Relaxed surfaces of CrDy5B6O18 (P-3)

Miller indices refer to the conventional cell with roughly a = 4.9 Å, c = 16.1 Å. A slab's termination, or an adsorbate's site, needn't be the most stable one. Unless it was free, the lattice is the bulk crystal's, which may come from another functional.

A (10-14) slab with H2O added as an adsorbate (18 B, 3 Cr, 15 Dy, 2 H and 55 O atoms, net moment 9 μB), relaxed in r2SCAN with the first 30 atoms held:
93
Lattice="4.8975 0 0 0 23.5019 0 0 0 23.2558" pbc="T T F"
O 4.142 3.583 6.618
O 0.714 7.627 6.632
O 4.138 11.652 6.592
O 0.735 15.778 6.707
O 0.534 23.12 6.727
O 3.71 19.186 6.907
O 1.337 2.641 7.338
O 3.485 6.714 7.285
B 4.881 6.739 7.334
O 1.38 10.787 7.264
B 4.883 10.79 7.312
O 3.493 14.847 7.277
B 4.836 2.696 7.356
Dy 2.397 8.737 7.405
Dy 2.507 12.786 7.418
B 4.887 14.86 7.352
O 1.173 18.795 7.431
B 4.837 22.148 7.44
Dy 2.354 0.61 7.478
Dy 2.47 4.664 7.462
Dy 2.407 16.856 7.524
O 3.432 22.019 7.48
B 4.715 18.627 7.645
Cr 2.364 20.343 7.703
O 4.164 1.817 8.222
O 0.61 5.815 8.187
O 4.266 9.869 8.174
O 0.597 13.885 8.162
O 0.701 21.31 8.273
O 4.295 17.696 8.582
O 1.814 8.517 9.51
O 3.12 12.563 9.518
O 2.983 20.06 9.503
O 1.757 0.425 9.572
O 3.088 4.475 9.562
O 1.652 16.426 9.637
B 2.494 7.648 10.335
Dy 0.014 9.653 10.329
O 1.065 11.678 10.323
B 2.432 11.688 10.329
Dy 0.037 13.699 10.324
O 3.839 15.702 10.34
B 2.413 19.116 10.347
Dy 4.862 1.615 10.374
O 1.031 3.608 10.356
B 2.4 3.6 10.384
Dy 0 5.616 10.351
O 3.86 7.644 10.353
B 2.474 15.655 10.425
Cr 4.894 17.386 10.391
O 1.05 19.071 10.44
Dy 4.847 21.072 10.423
B 2.453 23.074 10.397
O 3.819 23.085 10.403
O 3.124 10.823 11.147
O 3.24 18.355 11.142
O 3.075 2.736 11.204
O 1.798 6.784 11.152
O 1.773 22.197 11.217
O 1.902 14.703 11.258
O 0.592 17.076 12.207
O 0.648 1.348 12.505
O 4.256 5.398 12.518
O 0.722 9.431 12.472
O 4.181 13.45 12.481
O 4.317 20.918 12.608
Cr 2.519 14.416 13.058
B 0.17 16.132 13.131
Dy 2.433 6.598 13.246
Dy 2.523 10.645 13.24
Dy 2.49 17.916 13.249
B 0.046 8.555 13.336
B 0.048 12.602 13.3
O 1.454 12.736 13.259
O 3.709 15.97 13.344
Dy 2.38 21.982 13.312
B 0.035 0.464 13.393
Dy 2.49 2.498 13.384
B 0.031 4.522 13.37
O 1.42 4.557 13.387
O 3.546 8.621 13.367
B 0.01 19.928 13.417
O 3.543 0.457 13.463
O 1.404 19.926 13.497
O 1.168 15.554 13.861
O 4.357 11.614 13.997
O 4.232 3.638 14.137
O 0.73 7.651 14.066
O 4.148 19.02 14.056
O 0.789 23.163 14.188
H 0.402 2.808 15.054
O 1.22 2.29 15.347
H 0.95 1.362 15.448

A (10-14) slab with H2O added as an adsorbate (18 B, 3 Cr, 15 Dy, 2 H and 55 O atoms, net moment 9 μB), relaxed in r2SCAN with the first 30 atoms held:
93
Lattice="4.8975 0 0 0 23.5019 0 0 0 23.2558" pbc="T T F"
O 4.142 3.583 6.618
O 0.714 7.627 6.632
O 4.138 11.652 6.592
O 0.735 15.778 6.707
O 0.534 23.12 6.727
O 3.71 19.186 6.907
O 1.337 2.641 7.338
O 3.485 6.714 7.285
B 4.881 6.739 7.334
O 1.38 10.787 7.264
B 4.883 10.79 7.312
O 3.493 14.847 7.277
B 4.836 2.696 7.356
Dy 2.397 8.737 7.405
Dy 2.507 12.786 7.418
B 4.887 14.86 7.352
O 1.173 18.795 7.431
B 4.837 22.148 7.44
Dy 2.354 0.61 7.478
Dy 2.47 4.664 7.462
Dy 2.407 16.856 7.524
O 3.432 22.019 7.48
B 4.715 18.627 7.645
Cr 2.364 20.343 7.703
O 4.164 1.817 8.222
O 0.61 5.815 8.187
O 4.266 9.869 8.174
O 0.597 13.885 8.162
O 0.701 21.31 8.273
O 4.295 17.696 8.582
O 1.805 8.515 9.508
O 3.12 12.56 9.518
O 2.985 20.06 9.502
O 1.763 0.434 9.579
O 3.078 4.479 9.562
O 1.649 16.425 9.637
B 2.489 7.649 10.331
O 3.855 7.649 10.342
Dy 0.009 9.66 10.327
O 1.062 11.68 10.32
B 2.428 11.688 10.329
Dy 0.033 13.701 10.325
O 3.836 15.699 10.34
B 2.414 19.115 10.341
Dy 4.864 1.59 10.371
O 1.026 3.607 10.384
B 2.392 3.611 10.384
Dy 4.89 5.628 10.354
B 2.471 15.654 10.424
Cr 4.892 17.385 10.391
O 1.05 19.066 10.438
Dy 4.862 21.082 10.427
B 2.449 23.069 10.413
O 3.819 23.087 10.401
O 1.798 6.781 11.149
O 3.117 10.821 11.149
O 3.235 18.342 11.132
O 3.082 2.75 11.206
O 1.772 22.205 11.231
O 1.896 14.704 11.258
O 0.568 17.084 12.223
O 0.638 1.343 12.532
O 4.274 5.444 12.523
O 0.717 9.432 12.463
O 4.172 13.449 12.482
O 4.257 20.852 12.56
Cr 2.504 14.41 13.059
B 0.147 16.127 13.137
Dy 2.418 6.605 13.249
Dy 2.516 10.638 13.244
Dy 2.479 17.927 13.225
Dy 2.465 2.536 13.301
B 0.05 8.566 13.344
B 0.038 12.598 13.298
O 1.445 12.727 13.253
O 3.684 15.972 13.348
O 3.481 0.502 13.423
B 4.869 0.482 13.399
B 0.009 4.519 13.368
O 1.404 4.563 13.431
O 3.55 8.615 13.369
B 4.863 19.909 13.397
Dy 2.385 21.965 13.409
O 1.355 19.916 13.489
O 1.139 15.531 13.856
O 4.348 11.611 13.996
O 4.192 3.602 14.05
O 0.751 7.693 14.094
O 4.109 19.04 14.11
O 0.674 23.124 14.193
H 4.5 22.291 15.063
O 3.682 21.764 15.356
H 3.968 20.853 15.518

A (10-14) slab with H2O added as an adsorbate (18 B, 3 Cr, 15 Dy, 2 H and 55 O atoms, net moment 9 μB), relaxed in r2SCAN with the first 30 atoms held:
93
Lattice="4.8975 0 0 0 23.5019 0 0 0 23.2558" pbc="T T F"
O 4.142 3.583 6.618
O 0.714 7.627 6.632
O 4.138 11.652 6.592
O 0.735 15.778 6.707
O 0.534 23.12 6.727
O 3.71 19.186 6.907
O 1.337 2.641 7.338
O 3.485 6.714 7.285
B 4.881 6.739 7.334
O 1.38 10.787 7.264
B 4.883 10.79 7.312
O 3.493 14.847 7.277
B 4.836 2.696 7.356
Dy 2.397 8.737 7.405
Dy 2.507 12.786 7.418
B 4.887 14.86 7.352
O 1.173 18.795 7.431
B 4.837 22.148 7.44
Dy 2.354 0.61 7.478
Dy 2.47 4.664 7.462
Dy 2.407 16.856 7.524
O 3.432 22.019 7.48
B 4.715 18.627 7.645
Cr 2.364 20.343 7.703
O 4.164 1.817 8.222
O 0.61 5.815 8.187
O 4.266 9.869 8.174
O 0.597 13.885 8.162
O 0.701 21.31 8.273
O 4.295 17.696 8.582
O 1.797 8.493 9.504
O 3.128 12.557 9.516
O 2.984 20.065 9.505
O 1.762 0.436 9.578
O 3.095 4.464 9.563
O 1.656 16.427 9.64
Dy 4.888 5.643 10.347
B 2.495 7.644 10.329
O 3.86 7.658 10.337
Dy 0.017 9.675 10.326
O 1.068 11.684 10.304
B 2.437 11.676 10.326
Dy 0.037 13.688 10.321
O 3.843 15.7 10.342
B 2.416 19.118 10.348
Dy 4.864 1.62 10.363
O 1.027 3.624 10.366
B 2.392 3.609 10.387
B 2.478 15.652 10.425
Cr 4.897 17.384 10.392
O 1.052 19.072 10.441
Dy 4.852 21.075 10.428
B 2.458 23.08 10.401
O 3.824 23.092 10.399
O 1.818 6.762 11.15
O 3.113 10.799 11.134
O 3.242 18.357 11.142
O 3.065 2.74 11.215
O 1.778 22.207 11.223
O 1.906 14.696 11.254
O 0.589 17.071 12.213
O 0.606 1.405 12.503
O 4.322 5.473 12.538
O 0.713 9.425 12.463
O 4.18 13.423 12.484
O 4.329 20.928 12.611
Cr 2.515 14.392 13.054
B 0.165 16.115 13.126
Dy 2.414 6.552 13.246
Dy 2.492 17.905 13.244
Dy 2.486 2.471 13.324
B 0.079 8.542 13.341
Dy 2.561 10.591 13.31
B 0.058 12.614 13.319
O 1.455 12.708 13.252
O 3.702 15.954 13.332
Dy 2.377 21.972 13.327
B 0.031 0.494 13.402
B 0.016 4.511 13.374
O 1.411 4.507 13.445
O 3.583 8.55 13.389
B 0.008 19.927 13.416
O 3.54 0.445 13.466
O 1.4 19.912 13.501
O 1.156 15.52 13.85
O 4.156 3.627 14.052
O 0.813 7.724 14.138
O 4.348 11.678 14.093
O 4.134 19.028 14.052
O 0.827 23.21 14.156
H 0.51 10.87 15.009
O 1.329 10.344 15.286
H 1.056 9.414 15.36

A (10-14) slab with H2O added as an adsorbate (18 B, 3 Cr, 15 Dy, 2 H and 55 O atoms, net moment 9 μB), relaxed in r2SCAN with the first 30 atoms held:
93
Lattice="4.8975 0 0 0 23.5019 0 0 0 23.2558" pbc="T T F"
O 4.142 3.583 6.618
O 0.714 7.627 6.632
O 4.138 11.652 6.592
O 0.735 15.778 6.707
O 0.534 23.12 6.727
O 3.71 19.186 6.907
O 1.337 2.641 7.338
O 3.485 6.714 7.285
B 4.881 6.739 7.334
O 1.38 10.787 7.264
B 4.883 10.79 7.312
O 3.493 14.847 7.277
B 4.836 2.696 7.356
Dy 2.397 8.737 7.405
Dy 2.507 12.786 7.418
B 4.887 14.86 7.352
O 1.173 18.795 7.431
B 4.837 22.148 7.44
Dy 2.354 0.61 7.478
Dy 2.47 4.664 7.462
Dy 2.407 16.856 7.524
O 3.432 22.019 7.48
B 4.715 18.627 7.645
Cr 2.364 20.343 7.703
O 4.164 1.817 8.222
O 0.61 5.815 8.187
O 4.266 9.869 8.174
O 0.597 13.885 8.162
O 0.701 21.31 8.273
O 4.295 17.696 8.582
O 1.804 8.507 9.511
O 3.114 12.564 9.519
O 2.983 20.067 9.506
O 1.762 0.433 9.577
O 3.104 4.455 9.554
O 1.652 16.428 9.637
B 2.489 7.635 10.337
O 3.859 7.651 10.328
Dy 0.011 9.644 10.326
O 1.062 11.677 10.333
B 2.428 11.687 10.331
Dy 0.034 13.696 10.324
O 3.838 15.702 10.341
B 2.414 19.119 10.348
Dy 4.869 1.621 10.361
O 1.033 3.616 10.356
B 2.398 3.606 10.376
Dy 0.002 5.643 10.353
B 2.473 15.656 10.425
Cr 4.893 17.387 10.392
O 1.049 19.074 10.44
Dy 4.851 21.077 10.429
B 2.457 23.081 10.405
O 3.823 23.093 10.407
O 3.123 10.822 11.146
O 3.239 18.357 11.141
O 3.066 2.731 11.207
O 1.816 6.761 11.15
O 1.773 22.213 11.229
O 1.9 14.704 11.257
O 0.587 17.079 12.209
O 0.587 1.426 12.524
O 4.255 5.395 12.493
O 0.736 9.386 12.471
O 4.18 13.447 12.485
O 4.311 20.918 12.606
Cr 2.517 14.416 13.057
B 0.166 16.133 13.132
Dy 2.51 10.636 13.234
Dy 2.486 17.917 13.247
Dy 2.479 2.495 13.306
Dy 2.419 6.552 13.33
B 0.026 8.557 13.338
O 3.534 8.614 13.336
B 0.05 12.591 13.291
O 1.455 12.735 13.257
O 3.706 15.97 13.345
Dy 2.372 21.981 13.332
B 0.008 0.503 13.409
O 1.367 4.508 13.44
B 4.873 4.494 13.364
B 0 19.93 13.418
O 3.515 0.464 13.475
O 1.393 19.923 13.5
O 1.166 15.555 13.859
O 4.37 11.584 13.97
O 4.131 3.65 14.123
O 0.692 7.679 14.141
O 4.134 19.028 14.062
O 0.795 23.194 14.145
H 4.511 6.861 15.017
O 3.687 6.339 15.297
H 3.958 5.418 15.429

A (10-14) slab with NH3 added as an adsorbate (18 B, 3 Cr, 15 Dy, 3 H, 1 N and 54 O atoms, net moment 9 μB), relaxed in r2SCAN with the first 30 atoms held:
94
Lattice="4.8975 0 0 0 23.5019 0 0 0 23.2558" pbc="T T F"
O 4.142 3.583 6.618
O 0.714 7.627 6.632
O 4.138 11.652 6.592
O 0.735 15.778 6.707
O 0.534 23.12 6.727
O 3.71 19.186 6.907
O 1.337 2.641 7.338
O 3.485 6.714 7.285
B 4.881 6.739 7.334
O 1.38 10.787 7.264
B 4.883 10.79 7.312
O 3.493 14.847 7.277
B 4.836 2.696 7.356
Dy 2.397 8.737 7.405
Dy 2.507 12.786 7.418
B 4.887 14.86 7.352
O 1.173 18.795 7.431
B 4.837 22.148 7.44
Dy 2.354 0.61 7.478
Dy 2.47 4.664 7.462
Dy 2.407 16.856 7.524
O 3.432 22.019 7.48
B 4.715 18.627 7.645
Cr 2.364 20.343 7.703
O 4.164 1.817 8.222
O 0.61 5.815 8.187
O 4.266 9.869 8.174
O 0.597 13.885 8.162
O 0.701 21.31 8.273
O 4.295 17.696 8.582
O 1.799 8.494 9.505
O 3.12 12.562 9.516
O 2.98 20.066 9.506
O 1.761 0.434 9.577
O 3.093 4.461 9.562
O 1.653 16.434 9.638
Dy 4.889 5.639 10.345
B 2.493 7.643 10.332
O 3.858 7.653 10.347
Dy 0.019 9.67 10.337
O 1.064 11.679 10.308
B 2.434 11.674 10.323
Dy 0.035 13.687 10.321
O 3.838 15.7 10.339
B 2.412 19.118 10.347
Dy 4.865 1.615 10.364
O 1.026 3.617 10.361
B 2.391 3.605 10.383
B 2.473 15.656 10.423
Cr 4.893 17.382 10.392
O 1.049 19.071 10.444
Dy 4.85 21.072 10.428
B 2.455 23.078 10.403
O 3.821 23.09 10.404
O 3.115 10.796 11.126
O 3.24 18.357 11.139
O 3.064 2.734 11.211
O 1.809 6.765 11.15
O 1.771 22.209 11.226
O 1.893 14.707 11.254
O 0.576 17.073 12.219
O 0.598 1.405 12.514
O 4.298 5.433 12.516
O 0.69 9.441 12.501
O 4.164 13.447 12.466
O 4.315 20.92 12.604
Cr 2.5 14.398 13.051
B 0.151 16.119 13.134
Dy 2.419 6.548 13.242
Dy 2.486 17.912 13.236
Dy 2.486 2.48 13.317
Dy 2.55 10.612 13.308
B 0.026 12.632 13.318
O 1.428 12.72 13.252
O 3.689 15.96 13.345
Dy 2.373 21.973 13.329
B 0.021 0.492 13.408
B 0.004 4.5 13.376
O 1.398 4.504 13.443
B 0.051 8.532 13.352
O 3.555 8.552 13.398
B 4.894 19.929 13.419
O 3.528 0.449 13.474
O 1.389 19.916 13.502
O 1.143 15.528 13.861
O 4.148 3.631 14.078
O 0.771 7.663 14.102
O 4.297 11.72 14.092
O 4.121 19.036 14.064
O 0.81 23.196 14.157
H 0.618 10.84 15.345
N 1.476 10.298 15.507
H 1.216 9.318 15.598
H 1.905 10.607 16.37

A (10-14) slab with NH3 added as an adsorbate (18 B, 3 Cr, 15 Dy, 3 H, 1 N and 54 O atoms, net moment 9 μB), relaxed in r2SCAN with the first 30 atoms held:
94
Lattice="4.8975 0 0 0 23.5019 0 0 0 23.2558" pbc="T T F"
O 4.142 3.583 6.618
O 0.714 7.627 6.632
O 4.138 11.652 6.592
O 0.735 15.778 6.707
O 0.534 23.12 6.727
O 3.71 19.186 6.907
O 1.337 2.641 7.338
O 3.485 6.714 7.285
B 4.881 6.739 7.334
O 1.38 10.787 7.264
B 4.883 10.79 7.312
O 3.493 14.847 7.277
B 4.836 2.696 7.356
Dy 2.397 8.737 7.405
Dy 2.507 12.786 7.418
B 4.887 14.86 7.352
O 1.173 18.795 7.431
B 4.837 22.148 7.44
Dy 2.354 0.61 7.478
Dy 2.47 4.664 7.462
Dy 2.407 16.856 7.524
O 3.432 22.019 7.48
B 4.715 18.627 7.645
Cr 2.364 20.343 7.703
O 4.164 1.817 8.222
O 0.61 5.815 8.187
O 4.266 9.869 8.174
O 0.597 13.885 8.162
O 0.701 21.31 8.273
O 4.295 17.696 8.582
O 1.807 8.507 9.51
O 3.119 12.564 9.517
O 2.985 20.067 9.504
O 1.765 0.429 9.575
O 3.101 4.46 9.558
O 1.655 16.426 9.639
B 2.492 7.634 10.334
O 3.862 7.651 10.33
Dy 0.015 9.646 10.321
O 1.067 11.677 10.322
B 2.433 11.687 10.327
Dy 0.036 13.692 10.323
O 3.842 15.7 10.343
B 2.418 19.119 10.347
Dy 4.872 1.619 10.359
O 1.034 3.617 10.369
B 2.4 3.609 10.379
Dy 0 5.644 10.365
B 2.477 15.653 10.425
Cr 0.001 17.385 10.391
O 1.054 19.071 10.441
Dy 4.853 21.073 10.428
B 2.461 23.076 10.4
O 3.827 23.09 10.404
O 1.818 6.759 11.146
O 3.128 10.823 11.143
O 3.246 18.359 11.14
O 3.075 2.735 11.205
O 1.779 22.204 11.222
O 1.904 14.699 11.257
O 0.593 17.075 12.21
O 0.609 1.394 12.502
O 4.293 5.432 12.542
O 0.734 9.419 12.457
O 4.184 13.439 12.485
O 4.324 20.917 12.613
Cr 2.52 14.407 13.055
B 0.171 16.127 13.131
Dy 2.527 10.624 13.23
Dy 2.497 17.913 13.243
Dy 2.483 2.479 13.301
Dy 2.414 6.564 13.335
B 0.053 12.588 13.299
O 1.459 12.725 13.259
O 3.71 15.962 13.343
Dy 2.378 21.978 13.323
B 0.026 0.491 13.405
B 0.006 4.487 13.375
B 0.058 8.583 13.353
O 3.562 8.613 13.362
B 0.012 19.924 13.421
O 3.532 0.455 13.468
O 1.398 4.5 13.45
O 1.406 19.917 13.503
O 1.17 15.548 13.86
O 4.366 11.595 13.994
O 4.166 3.6 14.086
O 4.146 19.021 14.063
O 0.767 7.754 14.16
O 0.812 23.198 14.159
H 4.427 6.814 15.276
N 3.575 6.283 15.503
H 3.832 5.31 15.65
H 3.188 6.647 16.365

A (10-14) slab with NH3 added as an adsorbate (18 B, 3 Cr, 15 Dy, 3 H, 1 N and 54 O atoms, net moment 9 μB), relaxed in r2SCAN with the first 30 atoms held:
94
Lattice="4.8975 0 0 0 23.5019 0 0 0 23.2558" pbc="T T F"
O 4.142 3.583 6.618
O 0.714 7.627 6.632
O 4.138 11.652 6.592
O 0.735 15.778 6.707
O 0.534 23.12 6.727
O 3.71 19.186 6.907
O 1.337 2.641 7.338
O 3.485 6.714 7.285
B 4.881 6.739 7.334
O 1.38 10.787 7.264
B 4.883 10.79 7.312
O 3.493 14.847 7.277
B 4.836 2.696 7.356
Dy 2.397 8.737 7.405
Dy 2.507 12.786 7.418
B 4.887 14.86 7.352
O 1.173 18.795 7.431
B 4.837 22.148 7.44
Dy 2.354 0.61 7.478
Dy 2.47 4.664 7.462
Dy 2.407 16.856 7.524
O 3.432 22.019 7.48
B 4.715 18.627 7.645
Cr 2.364 20.343 7.703
O 4.164 1.817 8.222
O 0.61 5.815 8.187
O 4.266 9.869 8.174
O 0.597 13.885 8.162
O 0.701 21.31 8.273
O 4.295 17.696 8.582
O 1.808 8.52 9.507
O 3.117 12.559 9.518
O 2.981 20.061 9.504
O 1.758 0.43 9.573
O 3.083 4.476 9.56
O 1.651 16.425 9.637
Dy 4.893 5.619 10.347
B 2.489 7.65 10.329
O 3.854 7.646 10.339
Dy 0.011 9.651 10.328
O 1.061 11.676 10.323
B 2.428 11.684 10.328
Dy 0.033 13.696 10.325
O 3.837 15.699 10.341
B 2.413 19.115 10.345
Dy 4.864 1.615 10.387
O 1.027 3.61 10.363
B 2.396 3.6 10.382
B 2.473 15.653 10.425
Cr 4.894 17.384 10.392
O 1.049 19.069 10.438
Dy 4.849 21.073 10.421
B 2.453 23.077 10.398
O 3.818 23.086 10.408
O 1.793 6.787 11.146
O 3.118 10.816 11.145
O 3.238 18.35 11.138
O 3.073 2.734 11.198
O 1.768 22.203 11.217
O 1.898 14.7 11.257
O 0.586 17.073 12.213
O 0.611 1.381 12.548
O 4.257 5.44 12.506
O 0.707 9.426 12.478
O 4.171 13.438 12.477
O 4.311 20.899 12.595
Cr 2.511 14.406 13.057
B 0.165 16.125 13.133
Dy 2.411 6.591 13.242
Dy 2.52 10.635 13.236
Dy 2.495 17.915 13.242
B 0.036 12.595 13.301
O 1.442 12.725 13.259
O 3.703 15.961 13.345
Dy 2.377 21.975 13.311
B 0.01 0.462 13.416
Dy 2.485 2.512 13.384
O 1.385 4.558 13.41
B 4.891 4.551 13.381
B 0.037 8.552 13.351
O 3.536 8.609 13.377
B 0.004 19.921 13.415
O 3.516 0.454 13.489
O 1.397 19.915 13.495
O 1.16 15.54 13.86
O 4.342 11.614 14.007
O 0.729 7.665 14.091
O 4.139 19.025 14.07
O 4.154 3.712 14.151
O 0.763 23.124 14.166
H 0.511 2.791 15.377
N 1.37 2.264 15.579
H 1.12 1.294 15.746
H 1.794 2.641 16.415

A (10-14) slab with NH3 added as an adsorbate (18 B, 3 Cr, 15 Dy, 3 H, 1 N and 54 O atoms, net moment 9 μB), relaxed in r2SCAN with the first 30 atoms held:
94
Lattice="4.8975 0 0 0 23.5019 0 0 0 23.2558" pbc="T T F"
O 4.142 3.583 6.618
O 0.714 7.627 6.632
O 4.138 11.652 6.592
O 0.735 15.778 6.707
O 0.534 23.12 6.727
O 3.71 19.186 6.907
O 1.337 2.641 7.338
O 3.485 6.714 7.285
B 4.881 6.739 7.334
O 1.38 10.787 7.264
B 4.883 10.79 7.312
O 3.493 14.847 7.277
B 4.836 2.696 7.356
Dy 2.397 8.737 7.405
Dy 2.507 12.786 7.418
B 4.887 14.86 7.352
O 1.173 18.795 7.431
B 4.837 22.148 7.44
Dy 2.354 0.61 7.478
Dy 2.47 4.664 7.462
Dy 2.407 16.856 7.524
O 3.432 22.019 7.48
B 4.715 18.627 7.645
Cr 2.364 20.343 7.703
O 4.164 1.817 8.222
O 0.61 5.815 8.187
O 4.266 9.869 8.174
O 0.597 13.885 8.162
O 0.701 21.31 8.273
O 4.295 17.696 8.582
O 1.803 8.486 9.504
O 3.136 12.543 9.509
O 2.983 20.086 9.499
O 1.766 0.442 9.577
O 3.095 4.464 9.562
O 1.659 16.43 9.648
Dy 4.893 5.636 10.349
B 2.5 7.635 10.333
O 3.864 7.652 10.339
Dy 0.029 9.663 10.307
O 1.067 11.678 10.305
B 2.433 11.677 10.308
Dy 0.039 13.71 10.346
O 3.837 15.699 10.343
B 2.428 19.13 10.336
Dy 4.862 1.615 10.363
O 1.029 3.616 10.361
B 2.394 3.606 10.384
B 2.466 15.632 10.444
Cr 0.012 17.368 10.391
Dy 4.856 21.068 10.43
B 2.457 23.081 10.401
O 3.823 23.086 10.404
O 1.068 19.068 10.454
O 3.109 10.778 11.112
O 3.274 18.387 11.125
O 3.068 2.739 11.214
O 1.819 6.761 11.155
O 1.767 22.218 11.224
O 1.899 14.681 11.262
O 0.603 17.057 12.229
O 0.6 1.413 12.509
O 4.299 5.44 12.52
O 0.666 9.446 12.474
O 4.151 13.386 12.49
O 4.305 20.941 12.611
B 0.109 16.11 13.121
Dy 2.527 10.582 13.193
Cr 2.498 14.358 13.166
Dy 2.491 17.976 13.183
Dy 2.48 2.487 13.321
Dy 2.409 6.541 13.259
B 0.037 8.541 13.346
B 0.011 12.539 13.309
O 1.41 12.623 13.265
O 3.625 16.018 13.253
Dy 2.37 22.005 13.327
B 0.024 0.511 13.413
O 1.392 4.502 13.449
B 4.896 4.504 13.38
O 3.539 8.55 13.385
B 4.891 19.959 13.431
O 3.532 0.465 13.476
O 1.385 19.957 13.509
O 1.006 15.44 13.894
O 4.139 3.638 14.082
O 0.773 7.684 14.081
O 4.283 11.609 14.077
O 4.129 19.059 14.078
O 0.815 23.228 14.173
N 3.137 14.04 15.121
H 3.415 13.066 15.238
H 3.957 14.627 15.256
H 2.416 14.302 15.782

A (10-14) slab (18 B, 3 Cr, 15 Dy and 54 O atoms, net moment 9 μB), relaxed in r2SCAN with the first 30 atoms held:
90
Lattice="4.8975 0 0 0 23.5019 0 0 0 23.2558" pbc="T T F"
O 4.142 3.583 6.618
O 0.714 7.627 6.632
O 4.138 11.652 6.592
O 0.735 15.778 6.707
O 0.534 23.12 6.727
O 3.71 19.186 6.907
O 1.337 2.641 7.338
O 3.485 6.714 7.285
B 4.881 6.739 7.334
O 1.38 10.787 7.264
B 4.883 10.79 7.312
O 3.493 14.847 7.277
B 4.836 2.696 7.356
Dy 2.397 8.737 7.405
Dy 2.507 12.786 7.418
B 4.887 14.86 7.352
O 1.173 18.795 7.431
B 4.837 22.148 7.44
Dy 2.354 0.61 7.478
Dy 2.47 4.664 7.462
Dy 2.407 16.856 7.524
O 3.432 22.019 7.48
B 4.715 18.627 7.645
Cr 2.364 20.343 7.703
O 4.164 1.817 8.222
O 0.61 5.815 8.187
O 4.266 9.869 8.174
O 0.597 13.885 8.162
O 0.701 21.31 8.273
O 4.295 17.696 8.582
O 1.803 8.504 9.509
O 3.126 12.552 9.517
O 2.983 20.065 9.505
O 1.762 0.434 9.576
O 3.095 4.463 9.561
O 1.653 16.426 9.638
B 2.495 7.643 10.331
O 3.86 7.653 10.335
Dy 0.016 9.661 10.325
O 1.065 11.681 10.316
B 2.431 11.683 10.329
Dy 0.034 13.698 10.326
O 3.84 15.702 10.339
B 2.416 19.118 10.347
Dy 4.865 1.616 10.365
O 1.029 3.618 10.362
B 2.394 3.606 10.384
Dy 4.891 5.635 10.352
B 2.476 15.652 10.424
Cr 4.896 17.385 10.392
O 1.052 19.071 10.442
Dy 4.851 21.074 10.429
B 2.457 23.078 10.401
O 3.823 23.09 10.401
O 1.816 6.765 11.148
O 3.114 10.81 11.148
O 3.243 18.356 11.14
O 3.067 2.737 11.212
O 1.776 22.205 11.222
O 1.906 14.693 11.252
O 0.591 17.068 12.211
O 0.609 1.399 12.506
O 4.3 5.444 12.522
O 0.714 9.421 12.458
O 4.186 13.44 12.48
O 4.321 20.922 12.609
Cr 2.516 14.398 13.054
B 0.164 16.117 13.128
Dy 2.524 10.608 13.245
Dy 2.491 17.912 13.243
Dy 2.484 2.484 13.321
Dy 2.417 6.563 13.254
B 0.055 8.547 13.338
B 0.049 12.584 13.294
O 1.454 12.712 13.255
O 3.701 15.96 13.335
Dy 2.375 21.98 13.327
B 0.025 0.494 13.403
B 0.011 4.505 13.371
O 1.406 4.516 13.436
O 3.555 8.584 13.367
B 0.007 19.927 13.417
O 3.533 0.454 13.464
O 1.4 19.918 13.499
O 1.156 15.526 13.854
O 4.353 11.596 13.987
O 4.163 3.62 14.062
O 0.769 7.684 14.088
O 4.139 19.023 14.055
O 0.812 23.199 14.156
